Relaxed structures from a DFT study of an adlayer of HCOO on Co(0001)

They can include metastable forms and reference structures, such as a clean host or a free molecule. Learned potentials proposed many of the starting structures, and made any amorphous part.

A slab (C4Co64H4O8, net moment 104.8 μB), relaxed in rev-vdW-DF2 with the first 32 atoms held:
80
Lattice="9.913 0 0 -4.9565 8.5849 0 0 0 22.5" pbc="T T F"
Co 0 1.431 6
Co 2.478 1.431 6
Co 4.957 1.431 6
Co 7.435 1.431 6
Co -1.239 3.577 6
Co 1.239 3.577 6
Co 3.717 3.577 6
Co 6.196 3.577 6
Co -2.478 5.723 6
Co 0 5.723 6
Co 2.478 5.723 6
Co 4.957 5.723 6
Co -3.717 7.87 6
Co -1.239 7.87 6
Co 1.239 7.87 6
Co 3.717 7.87 6
Co 1.239 0.715 8.001
Co 3.717 0.715 8.001
Co 6.196 0.715 8.001
Co 8.674 0.715 8.001
Co 0 2.862 8.001
Co 2.478 2.862 8.001
Co 4.957 2.862 8.001
Co 7.435 2.862 8.001
Co -1.239 5.008 8.001
Co 1.239 5.008 8.001
Co 3.717 5.008 8.001
Co 6.196 5.008 8.001
Co -2.478 7.154 8.001
Co 0 7.154 8.001
Co 2.478 7.154 8.001
Co 4.957 7.154 8.001
Co 7.448 1.421 10.017
Co 1.239 3.549 10.05
Co -1.216 3.594 10.049
Co 6.18 3.567 10.009
Co -2.466 5.716 10.021
Co -0.018 5.732 10.047
Co 2.474 5.719 9.999
Co 4.958 5.743 10.024
Co -3.73 7.867 10.024
Co 1.226 7.861 10.017
Co -0.02 1.444 10.053
Co 2.49 1.44 10.055
Co 4.936 1.442 10.058
Co 3.719 3.558 10.056
Co -1.222 7.882 10.053
Co 3.74 7.88 10.058
Co 1.232 0.726 11.924
Co 6.19 0.715 11.914
Co 7.43 2.853 11.901
Co 1.242 5.015 11.919
Co 3.71 5.033 11.913
Co 6.188 5.007 11.919
Co 2.478 7.138 11.912
Co -2.487 7.155 11.916
Co 4.996 2.879 12.041
Co -1.278 5.017 12.039
Co 0.036 7.15 12.039
Co 3.692 0.689 12.057
Co 8.633 0.698 12.05
Co -0.01 2.86 12.057
Co 2.489 2.898 12.058
Co 4.978 7.141 12.064
O 3.603 0.401 14.033
O 8.451 0.413 14.008
O -0.144 2.982 14.017
O 4.964 3.051 14.009
O 2.71 3.255 13.997
O -1.433 4.839 14.001
O 4.905 7.228 14.043
O 0.162 7.309 14.011
C 3.836 3.189 14.571
C -0.808 3.897 14.578
C -0.595 8.14 14.592
C 4.178 8.108 14.595
H 3.837 3.275 15.674
H -0.855 3.874 15.683
H -0.596 8.125 15.699
H 4.131 8.093 15.7

A slab (C4Co64H4O8, net moment 104.6 μB), relaxed in rev-vdW-DF2 with the first 32 atoms held:
80
Lattice="9.913 0 0 -4.9565 8.5849 0 0 0 22.5" pbc="T T F"
Co 0 1.431 6
Co 2.478 1.431 6
Co 4.957 1.431 6
Co 7.435 1.431 6
Co -1.239 3.577 6
Co 1.239 3.577 6
Co 3.717 3.577 6
Co 6.196 3.577 6
Co -2.478 5.723 6
Co 0 5.723 6
Co 2.478 5.723 6
Co 4.957 5.723 6
Co -3.717 7.87 6
Co -1.239 7.87 6
Co 1.239 7.87 6
Co 3.717 7.87 6
Co 1.239 0.715 8.001
Co 3.717 0.715 8.001
Co 6.196 0.715 8.001
Co 8.674 0.715 8.001
Co 0 2.862 8.001
Co 2.478 2.862 8.001
Co 4.957 2.862 8.001
Co 7.435 2.862 8.001
Co -1.239 5.008 8.001
Co 1.239 5.008 8.001
Co 3.717 5.008 8.001
Co 6.196 5.008 8.001
Co -2.478 7.154 8.001
Co 0 7.154 8.001
Co 2.478 7.154 8.001
Co 4.957 7.154 8.001
Co -0.004 1.421 10.016
Co 4.953 1.421 10.016
Co -1.255 3.573 10.025
Co 3.702 3.573 10.025
Co 0.006 5.714 10.016
Co 4.963 5.714 10.016
Co -3.699 7.865 10.025
Co 1.257 7.865 10.025
Co 2.502 1.446 10.052
Co 7.459 1.446 10.052
Co 1.262 3.585 10.051
Co 6.219 3.585 10.051
Co -2.5 5.739 10.052
Co 2.456 5.739 10.053
Co -1.26 7.878 10.051
Co 3.696 7.878 10.051
Co 1.257 0.721 11.917
Co 6.213 0.72 11.917
Co -0.009 2.855 11.906
Co 4.947 2.854 11.905
Co -1.254 5.01 11.917
Co 3.703 5.011 11.917
Co 0.011 7.148 11.907
Co 4.967 7.149 11.906
Co 3.768 0.709 12.04
Co 8.725 0.709 12.04
Co 1.19 5.003 12.04
Co 6.147 5.003 12.04
Co 2.478 2.864 12.069
Co 7.434 2.863 12.069
Co -2.477 7.154 12.067
Co 2.479 7.154 12.067
O 3.965 0.498 13.998
O 8.924 0.499 13.998
O 2.366 2.993 14.043
O 7.308 2.983 14.043
O 0.997 4.795 13.998
O 5.947 4.79 13.997
O -2.357 7.279 14.042
O 2.605 7.278 14.042
C 1.656 3.889 14.589
C 6.598 3.879 14.588
C -1.647 8.174 14.588
C 3.315 8.173 14.588
H 1.603 3.876 15.694
H 6.537 3.861 15.693
H -1.589 8.157 15.693
H 3.374 8.155 15.693

A slab (C4Co64H4O8, net moment 104.7 μB), relaxed in rev-vdW-DF2 with the first 32 atoms held:
80
Lattice="9.913 0 0 -4.9565 8.5849 0 0 0 22.5" pbc="T T F"
Co 0 1.431 6
Co 2.478 1.431 6
Co 4.957 1.431 6
Co 7.435 1.431 6
Co -1.239 3.577 6
Co 1.239 3.577 6
Co 3.717 3.577 6
Co 6.196 3.577 6
Co -2.478 5.723 6
Co 0 5.723 6
Co 2.478 5.723 6
Co 4.957 5.723 6
Co -3.717 7.87 6
Co -1.239 7.87 6
Co 1.239 7.87 6
Co 3.717 7.87 6
Co 1.239 0.715 8.001
Co 3.717 0.715 8.001
Co 6.196 0.715 8.001
Co 8.674 0.715 8.001
Co 0 2.862 8.001
Co 2.478 2.862 8.001
Co 4.957 2.862 8.001
Co 7.435 2.862 8.001
Co -1.239 5.008 8.001
Co 1.239 5.008 8.001
Co 3.717 5.008 8.001
Co 6.196 5.008 8.001
Co -2.478 7.154 8.001
Co 0 7.154 8.001
Co 2.478 7.154 8.001
Co 4.957 7.154 8.001
Co -0.013 1.44 10.049
Co 4.952 1.419 10.012
Co 3.702 3.574 10.016
Co 6.221 3.589 10.042
Co -0.009 5.719 9.999
Co 2.478 5.74 10.022
Co 4.968 5.714 10.022
Co -3.702 7.867 10.025
Co 1.254 7.86 10.025
Co 2.502 1.445 10.054
Co 7.457 1.442 10.051
Co 1.241 3.55 10.051
Co -1.24 3.559 10.053
Co -2.498 5.737 10.056
Co -1.261 7.879 10.058
Co 3.699 7.88 10.052
Co 1.258 0.723 11.916
Co 6.203 0.701 11.914
Co 4.946 2.855 11.892
Co -1.243 5.022 11.929
Co 1.224 5.025 11.908
Co 3.707 5.016 11.92
Co 0.003 7.133 11.917
Co 4.964 7.152 11.911
Co 3.765 0.711 12.042
Co 8.711 0.692 12.048
Co 7.404 2.847 12.048
Co 6.159 5.005 12.043
Co -0.001 2.894 12.051
Co 2.493 2.888 12.052
Co 2.462 7.132 12.059
Co -2.483 7.161 12.071
O 8.889 0.397 14.004
O 3.938 0.521 14.007
O 7.075 2.819 14
O 2.397 3.047 14.022
O 0.138 3.171 14.008
O 5.976 4.797 13.999
O 2.513 7.219 14.038
O -2.402 7.316 14.048
C 1.266 3.158 14.582
C 6.47 3.777 14.565
C 3.25 8.093 14.589
C -1.691 8.208 14.595
H 1.264 3.259 15.684
H 6.358 3.715 15.664
H 3.303 8.071 15.694
H -1.651 8.203 15.702

A slab (C5Co64H5O10, net moment 104.8 μB), relaxed in rev-vdW-DF2 with the first 32 atoms held:
84
Lattice="9.913 0 0 -4.9565 8.5849 0 0 0 22.5" pbc="T T F"
Co 0 1.431 6
Co 2.478 1.431 6
Co 4.957 1.431 6
Co 7.435 1.431 6
Co -1.239 3.577 6
Co 1.239 3.577 6
Co 3.717 3.577 6
Co 6.196 3.577 6
Co -2.478 5.723 6
Co 0 5.723 6
Co 2.478 5.723 6
Co 4.957 5.723 6
Co -3.717 7.87 6
Co -1.239 7.87 6
Co 1.239 7.87 6
Co 3.717 7.87 6
Co 1.239 0.715 8.001
Co 3.717 0.715 8.001
Co 6.196 0.715 8.001
Co 8.674 0.715 8.001
Co 0 2.862 8.001
Co 2.478 2.862 8.001
Co 4.957 2.862 8.001
Co 7.435 2.862 8.001
Co -1.239 5.008 8.001
Co 1.239 5.008 8.001
Co 3.717 5.008 8.001
Co 6.196 5.008 8.001
Co -2.478 7.154 8.001
Co 0 7.154 8.001
Co 2.478 7.154 8.001
Co 4.957 7.154 8.001
Co 2.451 1.443 10.027
Co 4.982 1.43 10.009
Co -1.231 3.541 10.048
Co 3.707 3.573 10.011
Co 6.216 3.591 10.044
Co -2.489 5.715 10.013
Co 0.021 5.723 10.027
Co 2.472 5.719 10.005
Co 4.975 5.733 10.027
Co -3.74 7.882 10.037
Co -1.235 7.851 10.001
Co 1.218 7.881 10.049
Co 3.729 7.889 10.036
Co -0.002 1.438 10.085
Co 7.433 1.427 10.069
Co 1.236 3.576 10.086
Co 3.722 0.705 11.858
Co 4.966 2.865 11.905
Co -1.238 5.005 11.895
Co 3.731 5 11.908
Co -2.495 7.147 11.911
Co 2.463 7.161 11.894
Co 1.277 0.695 12.027
Co 8.668 0.721 12.04
Co 2.545 2.84 12.019
Co 7.412 2.861 12.042
Co 1.287 5.039 12.013
Co 6.206 5.027 12.027
Co -0.057 7.13 12.01
Co 4.913 7.135 12.012
Co 6.149 0.696 12.061
Co 0.013 2.903 12.086
O 4.483 7.024 13.93
O 1.706 0.588 13.977
O 5.806 0.585 14.02
O 8.686 0.565 13.99
O 2.931 2.49 13.966
O 7.225 2.964 13.988
O 1.403 5.059 13.973
O 6.393 5.059 13.983
O -0.342 7.251 13.969
O 0.088 3.222 14.05
C 2.391 1.492 14.534
C 4.085 8.07 14.53
C 6.825 4.014 14.555
C 0.742 4.167 14.579
C 0.204 8.229 14.561
H 2.541 1.401 15.628
H 4.038 8.018 15.634
H 6.852 4.028 15.661
H 0.738 4.218 15.685
H 0.101 8.265 15.663

A slab (C5Co64H5O10, net moment 104.9 μB), relaxed in rev-vdW-DF2 with the first 32 atoms held:
84
Lattice="9.913 0 0 -4.9565 8.5849 0 0 0 22.5" pbc="T T F"
Co 0 1.431 6
Co 2.478 1.431 6
Co 4.957 1.431 6
Co 7.435 1.431 6
Co -1.239 3.577 6
Co 1.239 3.577 6
Co 3.717 3.577 6
Co 6.196 3.577 6
Co -2.478 5.723 6
Co 0 5.723 6
Co 2.478 5.723 6
Co 4.957 5.723 6
Co -3.717 7.87 6
Co -1.239 7.87 6
Co 1.239 7.87 6
Co 3.717 7.87 6
Co 1.239 0.715 8.001
Co 3.717 0.715 8.001
Co 6.196 0.715 8.001
Co 8.674 0.715 8.001
Co 0 2.862 8.001
Co 2.478 2.862 8.001
Co 4.957 2.862 8.001
Co 7.435 2.862 8.001
Co -1.239 5.008 8.001
Co 1.239 5.008 8.001
Co 3.717 5.008 8.001
Co 6.196 5.008 8.001
Co -2.478 7.154 8.001
Co 0 7.154 8.001
Co 2.478 7.154 8.001
Co 4.957 7.154 8.001
Co -0.005 1.421 10.047
Co 2.47 1.427 10.008
Co 4.941 1.438 10.026
Co 7.443 1.44 10.022
Co -1.224 3.565 10.041
Co 1.219 3.594 10.034
Co 3.741 3.594 10.044
Co 6.187 3.56 10.021
Co -2.471 5.726 10.012
Co 2.474 5.692 10.047
Co 4.931 5.742 10.045
Co 1.223 7.865 9.998
Co 3.737 7.878 10.034
Co 0.002 5.732 10.071
Co -3.719 7.854 10.065
Co -1.242 7.864 10.051
Co 6.187 0.728 11.904
Co 2.478 2.896 11.89
Co 6.165 5.023 11.892
Co 2.481 7.149 11.878
Co 1.285 0.714 11.978
Co 3.676 0.737 11.969
Co 8.621 0.718 12.001
Co 0.039 2.815 12.013
Co 4.968 2.833 12.024
Co 7.434 2.903 11.97
Co -1.256 4.973 11.969
Co -2.457 7.089 12.006
Co 0.032 7.205 12.009
Co 1.219 5.024 12.066
Co 3.721 4.999 12.068
Co 4.943 7.183 12.058
O 2.498 0.795 13.776
O -2.009 3.918 13.769
O 8.224 0.47 13.946
O -0.08 2.772 14.006
O 4.959 2.817 13.991
O 3.846 4.783 14.029
O 1.109 5.256 14.042
O -2.372 7.138 14.006
O 0.404 7.399 13.96
O 4.793 7.394 14.034
C -1.085 3.352 14.468
C -2.389 8.297 14.471
C 4.414 3.799 14.578
C 0.809 6.362 14.568
C 3.983 8.204 14.558
H -1.21 3.396 15.566
H -2.339 8.426 15.569
H 4.437 3.791 15.685
H 0.906 6.437 15.669
H 3.881 8.171 15.661

A slab (C5Co64H5O10, net moment 104.9 μB), relaxed in rev-vdW-DF2 with the first 32 atoms held:
84
Lattice="9.913 0 0 -4.9565 8.5849 0 0 0 22.5" pbc="T T F"
Co 0 1.431 6
Co 2.478 1.431 6
Co 4.957 1.431 6
Co 7.435 1.431 6
Co -1.239 3.577 6
Co 1.239 3.577 6
Co 3.717 3.577 6
Co 6.196 3.577 6
Co -2.478 5.723 6
Co 0 5.723 6
Co 2.478 5.723 6
Co 4.957 5.723 6
Co -3.717 7.87 6
Co -1.239 7.87 6
Co 1.239 7.87 6
Co 3.717 7.87 6
Co 1.239 0.715 8.001
Co 3.717 0.715 8.001
Co 6.196 0.715 8.001
Co 8.674 0.715 8.001
Co 0 2.862 8.001
Co 2.478 2.862 8.001
Co 4.957 2.862 8.001
Co 7.435 2.862 8.001
Co -1.239 5.008 8.001
Co 1.239 5.008 8.001
Co 3.717 5.008 8.001
Co 6.196 5.008 8.001
Co -2.478 7.154 8.001
Co 0 7.154 8.001
Co 2.478 7.154 8.001
Co 4.957 7.154 8.001
Co 0.012 1.438 10.042
Co 2.455 1.442 10.034
Co 4.979 1.43 10.007
Co 7.418 1.443 10.047
Co -1.232 3.545 10.043
Co 3.697 3.585 10.037
Co 6.215 3.593 10.047
Co -2.485 5.72 10.001
Co 0.029 5.728 10.032
Co 4.952 5.699 10.024
Co -3.719 7.882 10.002
Co -1.22 7.857 10.004
Co 3.695 7.865 10.01
Co 1.239 3.579 10.091
Co 2.479 5.722 10.086
Co 1.244 7.868 10.082
Co 3.724 0.72 11.868
Co 8.664 0.721 11.922
Co 4.975 2.873 11.91
Co -1.238 5.01 11.887
Co -2.469 7.163 11.9
Co 4.956 7.166 11.885
Co 1.236 0.661 12.011
Co 6.17 0.727 12.046
Co 2.522 2.815 12.038
Co 1.221 5.003 12.05
Co 3.749 4.995 12.034
Co 6.23 5.067 11.997
Co -0.037 7.153 12.022
Co 2.52 7.173 12.043
Co -0.015 2.838 12.052
Co 7.416 2.876 12.058
O 6.63 5.261 13.934
O 1.556 0.46 13.956
O 5.861 0.694 13.991
O 2.847 2.321 13.969
O -0.003 2.92 14.023
O 7.18 3.073 14.014
O 1.034 4.922 14.016
O 3.833 5.132 13.992
O 2.884 7.183 13.991
O -0.293 7.362 13.973
C 2.265 1.34 14.525
C 6.923 4.186 14.545
C 0.285 8.332 14.549
C 0.497 3.934 14.588
C 3.399 6.173 14.558
H 2.396 1.24 15.62
H 6.96 4.238 15.65
H 0.46 3.958 15.695
H 3.484 6.216 15.66
H 0.23 8.357 15.654

A slab (C5Co64H5O10, net moment 104.8 μB), relaxed in rev-vdW-DF2 with the first 32 atoms held:
84
Lattice="9.913 0 0 -4.9565 8.5849 0 0 0 22.5" pbc="T T F"
Co 0 1.431 6
Co 2.478 1.431 6
Co 4.957 1.431 6
Co 7.435 1.431 6
Co -1.239 3.577 6
Co 1.239 3.577 6
Co 3.717 3.577 6
Co 6.196 3.577 6
Co -2.478 5.723 6
Co 0 5.723 6
Co 2.478 5.723 6
Co 4.957 5.723 6
Co -3.717 7.87 6
Co -1.239 7.87 6
Co 1.239 7.87 6
Co 3.717 7.87 6
Co 1.239 0.715 8.001
Co 3.717 0.715 8.001
Co 6.196 0.715 8.001
Co 8.674 0.715 8.001
Co 0 2.862 8.001
Co 2.478 2.862 8.001
Co 4.957 2.862 8.001
Co 7.435 2.862 8.001
Co -1.239 5.008 8.001
Co 1.239 5.008 8.001
Co 3.717 5.008 8.001
Co 6.196 5.008 8.001
Co -2.478 7.154 8.001
Co 0 7.154 8.001
Co 2.478 7.154 8.001
Co 4.957 7.154 8.001
Co -0.019 1.437 10.025
Co 2.483 1.425 10.008
Co 4.934 1.437 10.031
Co 7.436 1.427 10.005
Co -1.217 3.586 10.044
Co 1.222 3.588 10.042
Co 6.183 3.575 9.999
Co -2.456 5.736 10.033
Co 2.477 5.691 10.042
Co 4.932 5.741 10.049
Co -3.716 7.84 10.045
Co 1.219 7.859 10
Co 3.739 7.877 10.033
Co 3.735 3.589 10.051
Co -0.003 5.726 10.086
Co -1.242 7.874 10.075
Co 1.222 0.719 11.895
Co 6.177 0.707 11.903
Co 2.48 2.868 11.913
Co 7.425 2.87 11.892
Co 6.192 5.028 11.894
Co 2.488 7.14 11.876
Co 8.608 0.72 11.991
Co 3.672 0.76 12.026
Co 0.02 2.819 12.024
Co 5.008 2.852 12.005
Co -1.271 4.97 12.04
Co -2.467 7.146 12.041
Co 0.038 7.181 12.022
Co 1.248 5.008 12.056
Co 3.738 4.986 12.07
Co 4.946 7.183 12.062
O 8.195 0.48 13.923
O 3.29 0.83 13.965
O -0.104 2.771 13.988
O 5.292 2.961 13.95
O -1.583 4.483 13.959
O 3.937 4.765 14.029
O 1.27 5.224 14.026
O -2.404 7.278 13.998
O 0.449 7.323 13.967
O 4.772 7.411 14.028
C -0.897 3.583 14.539
C 3.96 8.224 14.544
C -2.068 8.36 14.549
C 4.661 3.878 14.558
C 0.915 6.306 14.563
H -1.014 3.504 15.637
H 3.861 8.205 15.647
H 4.759 3.901 15.66
H 1.02 6.38 15.664
H -2.134 8.404 15.653

A slab (C6Co64H6O12, net moment 105.2 μB), relaxed in rev-vdW-DF2 with the first 32 atoms held:
88
Lattice="9.913 0 0 -4.9565 8.5849 0 0 0 22.5" pbc="T T F"
Co 0 1.431 6
Co 2.478 1.431 6
Co 4.957 1.431 6
Co 7.435 1.431 6
Co -1.239 3.577 6
Co 1.239 3.577 6
Co 3.717 3.577 6
Co 6.196 3.577 6
Co -2.478 5.723 6
Co 0 5.723 6
Co 2.478 5.723 6
Co 4.957 5.723 6
Co -3.717 7.87 6
Co -1.239 7.87 6
Co 1.239 7.87 6
Co 3.717 7.87 6
Co 1.239 0.715 8.001
Co 3.717 0.715 8.001
Co 6.196 0.715 8.001
Co 8.674 0.715 8.001
Co 0 2.862 8.001
Co 2.478 2.862 8.001
Co 4.957 2.862 8.001
Co 7.435 2.862 8.001
Co -1.239 5.008 8.001
Co 1.239 5.008 8.001
Co 3.717 5.008 8.001
Co 6.196 5.008 8.001
Co -2.478 7.154 8.001
Co 0 7.154 8.001
Co 2.478 7.154 8.001
Co 4.957 7.154 8.001
Co 2.454 1.44 10.019
Co 4.975 1.422 9.996
Co 3.69 3.59 10.014
Co 6.215 3.566 9.995
Co -2.46 5.714 9.996
Co 4.932 5.732 10.019
Co -3.744 7.882 10.014
Co -1.22 7.858 9.995
Co -0.008 1.438 10.059
Co 7.448 1.427 10.073
Co -1.228 3.576 10.058
Co 1.231 3.581 10.076
Co 0.013 5.72 10.073
Co 2.47 5.731 10.059
Co 1.251 7.869 10.058
Co 3.71 7.873 10.076
Co 3.729 0.707 11.865
Co 4.953 2.867 11.867
Co 6.207 4.999 11.865
Co -2.482 7.16 11.867
Co 1.266 0.684 11.996
Co 8.692 0.707 12.048
Co 6.164 0.755 12.018
Co 2.519 2.817 12.003
Co -0.006 2.864 12.046
Co 7.415 2.89 12.012
Co -1.271 5.048 12.018
Co 1.258 4.999 12.048
Co 3.744 4.976 11.996
Co 4.997 7.11 12.003
Co -0.019 7.182 12.012
Co 2.472 7.157 12.046
O 1.755 0.465 13.907
O 5.807 1.144 13.947
O 2.948 2.38 13.918
O 6.981 3.071 13.934
O 4.234 4.758 13.906
O -1.628 5.437 13.947
O 5.426 6.673 13.918
O -0.454 7.364 13.934
O 8.677 0.58 14.002
O 0.062 2.951 13.999
O 1.243 4.873 14.002
O 2.54 7.243 13.999
C 2.457 1.352 14.47
C 6.295 2.174 14.498
C 4.935 5.644 14.47
C -1.139 6.467 14.498
C 0.647 3.914 14.567
C 3.126 8.206 14.567
H 2.666 1.215 15.548
H 5.143 5.507 15.548
H 6.098 2.302 15.58
H -1.336 6.594 15.58
H 0.638 3.918 15.675
H 3.118 8.209 15.675

A slab (C6Co64H6O12, net moment 105.2 μB), relaxed in rev-vdW-DF2 with the first 32 atoms held:
88
Lattice="9.913 0 0 -4.9565 8.5849 0 0 0 22.5" pbc="T T F"
Co 0 1.431 6
Co 2.478 1.431 6
Co 4.957 1.431 6
Co 7.435 1.431 6
Co -1.239 3.577 6
Co 1.239 3.577 6
Co 3.717 3.577 6
Co 6.196 3.577 6
Co -2.478 5.723 6
Co 0 5.723 6
Co 2.478 5.723 6
Co 4.957 5.723 6
Co -3.717 7.87 6
Co -1.239 7.87 6
Co 1.239 7.87 6
Co 3.717 7.87 6
Co 1.239 0.715 8.001
Co 3.717 0.715 8.001
Co 6.196 0.715 8.001
Co 8.674 0.715 8.001
Co 0 2.862 8.001
Co 2.478 2.862 8.001
Co 4.957 2.862 8.001
Co 7.435 2.862 8.001
Co -1.239 5.008 8.001
Co 1.239 5.008 8.001
Co 3.717 5.008 8.001
Co 6.196 5.008 8.001
Co -2.478 7.154 8.001
Co 0 7.154 8.001
Co 2.478 7.154 8.001
Co 4.957 7.154 8.001
Co 2.451 1.442 10.02
Co 4.971 1.423 9.996
Co 3.687 3.592 10.014
Co 6.211 3.568 9.995
Co -2.463 5.716 9.996
Co 4.929 5.734 10.02
Co -3.748 7.884 10.014
Co -1.223 7.861 9.995
Co -0.011 1.44 10.06
Co 7.445 1.429 10.073
Co -1.231 3.578 10.057
Co 1.229 3.583 10.077
Co 0.01 5.721 10.073
Co 2.467 5.733 10.06
Co 1.248 7.87 10.057
Co 3.707 7.875 10.076
Co 3.724 0.71 11.867
Co 4.947 2.87 11.865
Co 6.202 5.002 11.867
Co -2.488 7.162 11.865
Co 1.26 0.687 11.997
Co 8.686 0.711 12.047
Co 6.157 0.759 12.016
Co 2.513 2.821 12.004
Co -0.013 2.869 12.045
Co 7.409 2.893 12.011
Co 1.251 5.004 12.048
Co 3.738 4.979 11.997
Co -1.277 5.051 12.016
Co 4.991 7.114 12.004
Co -0.025 7.186 12.011
Co 2.466 7.161 12.046
O 1.726 0.483 13.912
O 5.782 1.158 13.943
O 2.922 2.396 13.922
O 6.952 3.087 13.929
O 4.204 4.776 13.912
O -1.653 5.452 13.942
O 5.399 6.689 13.922
O -0.48 7.379 13.93
O 8.654 0.597 14.001
O 0.04 2.967 13.998
O 1.221 4.888 14.001
O 2.518 7.26 13.998
C 2.421 1.373 14.476
C 6.26 2.194 14.492
C 4.898 5.667 14.476
C -1.172 6.486 14.492
C 0.622 3.932 14.566
C 3.099 8.225 14.566
H 2.616 1.245 15.559
H 6.05 2.33 15.57
H 5.091 5.54 15.559
H -1.381 6.62 15.571
H 0.609 3.938 15.674
H 3.085 8.232 15.674

A slab (C6Co64H6O12, net moment 105.1 μB), relaxed in rev-vdW-DF2 with the first 32 atoms held:
88
Lattice="9.913 0 0 -4.9565 8.5849 0 0 0 22.5" pbc="T T F"
Co 0 1.431 6
Co 2.478 1.431 6
Co 4.957 1.431 6
Co 7.435 1.431 6
Co -1.239 3.577 6
Co 1.239 3.577 6
Co 3.717 3.577 6
Co 6.196 3.577 6
Co -2.478 5.723 6
Co 0 5.723 6
Co 2.478 5.723 6
Co 4.957 5.723 6
Co -3.717 7.87 6
Co -1.239 7.87 6
Co 1.239 7.87 6
Co 3.717 7.87 6
Co 1.239 0.715 8.001
Co 3.717 0.715 8.001
Co 6.196 0.715 8.001
Co 8.674 0.715 8.001
Co 0 2.862 8.001
Co 2.478 2.862 8.001
Co 4.957 2.862 8.001
Co 7.435 2.862 8.001
Co -1.239 5.008 8.001
Co 1.239 5.008 8.001
Co 3.717 5.008 8.001
Co 6.196 5.008 8.001
Co -2.478 7.154 8.001
Co 0 7.154 8.001
Co 2.478 7.154 8.001
Co 4.957 7.154 8.001
Co 4.936 1.422 9.996
Co 7.456 1.441 10.019
Co 3.696 3.567 9.996
Co 6.22 3.591 10.013
Co 2.457 5.715 9.996
Co 4.978 5.733 10.019
Co 1.218 7.86 9.996
Co 3.741 7.883 10.013
Co 0.006 1.439 10.057
Co 2.463 1.428 10.072
Co -1.234 3.581 10.075
Co 1.226 3.577 10.058
Co -2.473 5.731 10.057
Co -0.015 5.72 10.072
Co -3.713 7.873 10.075
Co -1.253 7.869 10.058
Co 6.184 0.708 11.865
Co 4.962 2.869 11.866
Co 3.706 5 11.865
Co 2.484 7.161 11.866
Co 1.221 0.707 12.045
Co 8.646 0.688 11.996
Co 3.752 0.756 12.018
Co 7.393 2.821 12.003
Co 0.007 2.866 12.043
Co 2.501 2.89 12.014
Co -1.257 5 12.045
Co 1.274 5.049 12.018
Co 6.168 4.981 11.996
Co 4.915 7.113 12.003
Co -2.471 7.158 12.043
Co 0.023 7.183 12.014
O 8.166 0.477 13.909
O 4.116 1.146 13.947
O 6.974 2.392 13.919
O 2.943 3.073 13.934
O 5.687 4.77 13.908
O 1.638 5.438 13.947
O 4.495 6.684 13.919
O 0.465 7.365 13.934
O 1.243 0.587 13.998
O -0.055 2.958 13.995
O -1.235 4.88 13.998
O -2.534 7.25 13.995
C 7.466 1.364 14.472
C 3.629 2.176 14.498
C 4.987 5.656 14.472
C 1.151 6.469 14.498
C -0.642 3.92 14.563
C -3.12 8.213 14.563
H 7.259 1.229 15.551
H 3.827 2.304 15.58
H 4.78 5.521 15.551
H 1.349 6.596 15.58
H -0.637 3.921 15.671
H -3.116 8.213 15.671

A slab (C6Co64H6O12, net moment 105.1 μB), relaxed in rev-vdW-DF2 with the first 32 atoms held:
88
Lattice="9.913 0 0 -4.9565 8.5849 0 0 0 22.5" pbc="T T F"
Co 0 1.431 6
Co 2.478 1.431 6
Co 4.957 1.431 6
Co 7.435 1.431 6
Co -1.239 3.577 6
Co 1.239 3.577 6
Co 3.717 3.577 6
Co 6.196 3.577 6
Co -2.478 5.723 6
Co 0 5.723 6
Co 2.478 5.723 6
Co 4.957 5.723 6
Co -3.717 7.87 6
Co -1.239 7.87 6
Co 1.239 7.87 6
Co 3.717 7.87 6
Co 1.239 0.715 8.001
Co 3.717 0.715 8.001
Co 6.196 0.715 8.001
Co 8.674 0.715 8.001
Co 0 2.862 8.001
Co 2.478 2.862 8.001
Co 4.957 2.862 8.001
Co 7.435 2.862 8.001
Co -1.239 5.008 8.001
Co 1.239 5.008 8.001
Co 3.717 5.008 8.001
Co 6.196 5.008 8.001
Co -2.478 7.154 8.001
Co 0 7.154 8.001
Co 2.478 7.154 8.001
Co 4.957 7.154 8.001
Co 4.935 1.421 9.996
Co 7.455 1.44 10.018
Co 3.695 3.566 9.996
Co 6.219 3.59 10.013
Co 2.456 5.714 9.996
Co 4.977 5.732 10.018
Co 1.217 7.859 9.996
Co 3.74 7.883 10.013
Co 0.005 1.438 10.057
Co 2.462 1.427 10.072
Co -1.235 3.58 10.074
Co 1.225 3.576 10.058
Co -2.474 5.73 10.057
Co -0.016 5.72 10.073
Co -3.714 7.872 10.074
Co -1.254 7.869 10.058
Co 6.183 0.707 11.865
Co 4.961 2.868 11.866
Co 3.704 4.999 11.865
Co 2.483 7.16 11.866
Co 1.219 0.705 12.045
Co 8.645 0.687 11.996
Co 3.75 0.755 12.018
Co 7.392 2.819 12.002
Co 0.005 2.864 12.043
Co 2.499 2.889 12.014
Co -1.259 4.998 12.045
Co 1.272 5.047 12.018
Co 6.167 4.979 11.996
Co 4.914 7.112 12.002
Co -2.473 7.156 12.043
Co 0.021 7.182 12.014
O 8.16 0.473 13.908
O 4.11 1.141 13.948
O 6.967 2.387 13.918
O 2.936 3.068 13.935
O 5.681 4.765 13.908
O 1.632 5.433 13.948
O 4.489 6.68 13.918
O 0.459 7.36 13.935
O 1.239 0.583 13.998
O -0.059 2.953 13.995
O -1.239 4.875 13.998
O -2.537 7.246 13.995
C 7.457 1.357 14.47
C 3.62 2.17 14.499
C 4.979 5.651 14.47
C 1.142 6.462 14.499
C -0.645 3.916 14.563
C -3.123 8.208 14.563
H 7.244 1.219 15.547
H 4.766 5.512 15.547
H 3.811 2.294 15.583
H 1.334 6.587 15.583
H -0.64 3.917 15.671
H -3.117 8.21 15.671
